Relaxed surfaces of Ta3Co20B6 (Fm-3m)

Miller indices refer to the conventional cell with roughly a = 10.5 Å. A slab's termination, or an adsorbate's site, needn't be the most stable one. Unless it was free, the lattice is the bulk crystal's, which may come from another functional.

A (111) slab (12 B, 40 Co and 6 Ta atoms, net moment 51.2 μB), relaxed in r2SCAN:
58
Lattice="7.4335 0 0 -3.7167 6.4376 0 0 0 25.6309" pbc="T T F"
Co -1.665 3.33 7.53
Co 1.665 3.33 7.53
Co 0 6.215 7.53
Co 1.446 0.835 7.595
Co 5.987 0.835 7.595
Co 3.717 4.767 7.595
B 0 2.191 8.181
B -1.819 5.342 8.181
B 1.819 5.342 8.181
Ta 3.717 2.146 8.39
Co 0 4.292 8.847
Ta 0 0 9.576
Co 2.565 0.008 9.809
Co 4.868 0.008 9.809
Co 1.289 2.218 9.809
Co 6.144 2.218 9.809
Co 2.441 4.212 9.809
Co 4.993 4.212 9.809
Co 3.717 2.146 10.742
Ta 0 4.292 11.323
B 2.022 1.168 11.449
B 5.411 1.168 11.449
B 3.717 4.102 11.449
Co 0 1.482 11.87
Co -2.434 5.697 11.87
Co 2.434 5.697 11.87
Co 3.717 0.144 12.12
Co 1.983 3.147 12.12
Co 5.45 3.147 12.12
Co 1.983 1.145 13.511
Co 5.45 1.145 13.511
Co 3.717 4.148 13.511
Co 0 2.81 13.761
Co -1.283 5.033 13.761
Co 1.283 5.033 13.761
B 3.717 0.189 14.182
B 2.022 3.124 14.182
B 5.411 3.124 14.182
Ta 0 0 14.307
Co 3.717 2.146 14.888
Co 2.441 0.079 15.822
Co 4.993 0.079 15.822
Co 1.289 2.074 15.822
Co 6.144 2.074 15.822
Co 2.565 4.284 15.822
Co 4.868 4.284 15.822
Ta 0 4.292 16.055
Co 0 0 16.784
Ta 3.717 2.146 17.241
B 0 2.1 17.45
B -1.898 5.387 17.45
B 1.898 5.387 17.45
Co -1.446 3.457 18.036
Co 1.446 3.457 18.036
Co 0 5.962 18.036
Co 1.665 0.962 18.101
Co 5.768 0.962 18.101
Co 3.717 4.514 18.101

A (110) slab (18 B, 60 Co and 9 Ta atoms, net moment 72.2 μB), relaxed in r2SCAN with the first 29 atoms held:
87
Lattice="7.4335 0 0 0 10.5125 0 0 0 24.9167" pbc="T T F"
Co 1.992 1.219 11.167
Co 5.441 1.219 11.167
B 3.717 2.434 11.167
Ta 0 2.628 11.167
Co 1.133 5.256 11.167
Ta 3.717 5.256 11.167
Co 6.3 5.256 11.167
Ta 0 7.884 11.167
B 3.717 8.078 11.167
Co 1.992 9.293 11.167
Co 5.441 9.293 11.167
Co 0 0 12.3
Co 2.425 3.43 12.458
Co 5.008 3.43 12.458
Co 2.425 7.083 12.458
Co 5.008 7.083 12.458
B 1.995 0 12.888
B 5.438 0 12.888
Co 3.717 1.219 12.891
Co 3.717 9.293 12.891
Co 0 4.037 13.159
B 1.721 5.256 13.162
B 5.712 5.256 13.162
Co 0 6.475 13.159
Co 1.292 1.827 13.592
Co 6.142 1.827 13.592
Co 1.292 8.686 13.592
Co 6.142 8.686 13.592
Co 3.717 5.256 13.75
Ta 0 0 7.45
Co 2.586 0 7.545
Co 4.847 0 7.545
Co 1.648 4.046 7.506
Co 5.786 4.046 7.506
Co 1.648 6.466 7.506
Co 5.786 6.466 7.506
B 0 2.871 7.575
B 0 7.641 7.575
Ta 3.717 2.628 7.652
Ta 3.717 7.884 7.652
Co 3.717 5.256 8.366
Co 1.308 1.796 8.615
Co 6.125 1.796 8.615
Co 1.308 8.717 8.615
Co 6.125 8.717 8.615
Co 0 4.058 9.239
B 1.762 5.256 9.182
B 5.671 5.256 9.182
Co 0 6.454 9.239
B 2.044 0 9.505
B 5.389 0 9.505
Co 3.717 1.231 9.486
Co 3.717 9.282 9.486
Co 0 0 9.915
Co 2.438 3.429 9.876
Co 4.995 3.429 9.876
Co 2.438 7.083 9.876
Co 4.995 7.083 9.876
Co 2.579 0 14.849
Co 4.855 0 14.849
Ta 0 0 14.906
Ta 3.717 2.622 14.868
B 0 2.804 14.904
Co 1.704 4.039 14.874
Co 5.729 4.039 14.874
Co 1.704 6.474 14.874
Co 5.729 6.474 14.874
B 0 7.709 14.904
Ta 3.717 7.89 14.868
Co 3.717 5.256 16.077
Co 1.326 1.843 16.192
Co 6.108 1.843 16.192
Co 1.326 8.67 16.192
Co 6.108 8.67 16.192
B 1.632 5.256 16.543
B 5.801 5.256 16.543
Co 0 3.988 16.669
Co 0 6.525 16.669
B 1.956 0 16.76
B 5.478 0 16.76
Co 3.717 1.225 16.9
Co 3.717 9.287 16.9
Co 2.531 3.498 17.19
Co 4.902 3.498 17.19
Co 2.531 7.014 17.19
Co 4.902 7.014 17.19
Co 0 0 17.395

A (100) slab (12 B, 40 Co and 6 Ta atoms, net moment 46.6 μB), relaxed in r2SCAN with the first 24 atoms held:
58
Lattice="7.4335 0 0 0 7.4335 0 0 0 24.1932" pbc="T T F"
Ta 3.717 0 10.078
Ta 0 3.717 10.078
B 0 0 10.272
Co 2.425 2.425 10.88
Co 5.008 2.425 10.88
Co 2.425 5.008 10.88
Co 5.008 5.008 10.88
Co 1.724 0 11.487
Co 5.709 0 11.487
Co 0 1.724 11.487
Co 0 5.709 11.487
Co 3.717 1.133 12.706
B 1.721 1.721 12.706
B 5.712 1.721 12.706
Co 1.133 3.717 12.706
Ta 3.717 3.717 12.706
Co 6.3 3.717 12.706
B 1.721 5.712 12.706
B 5.712 5.712 12.706
Co 3.717 6.3 12.706
Co 1.724 0 13.925
Co 5.709 0 13.925
Co 0 1.724 13.925
Co 0 5.709 13.925
Ta 0 0 7.388
B 1.87 1.87 7.532
B 5.563 1.87 7.532
B 1.87 5.563 7.532
B 5.563 5.563 7.532
Co 2.579 0 7.614
Co 4.855 0 7.614
Co 0 2.579 7.614
Co 0 4.855 7.614
Co 3.717 1.986 8.499
Co 1.986 3.717 8.499
Co 5.448 3.717 8.499
Co 3.717 5.448 8.499
Co 1.257 1.257 9.324
Co 6.176 1.257 9.324
Co 1.257 6.176 9.324
Co 6.176 6.176 9.324
B 3.717 3.717 9.765
Co 2.384 2.384 14.547
Co 5.05 2.384 14.547
Co 2.384 5.05 14.547
Co 5.05 5.05 14.547
B 0 0 15.04
Ta 3.717 0 15.289
Ta 0 3.717 15.289
B 3.717 3.717 15.348
Co 1.241 1.241 16.218
Co 6.192 1.241 16.218
Co 1.241 6.192 16.218
Co 6.192 6.192 16.218
Co 3.717 2.039 16.619
Co 2.039 3.717 16.619
Co 5.395 3.717 16.619
Co 3.717 5.395 16.619
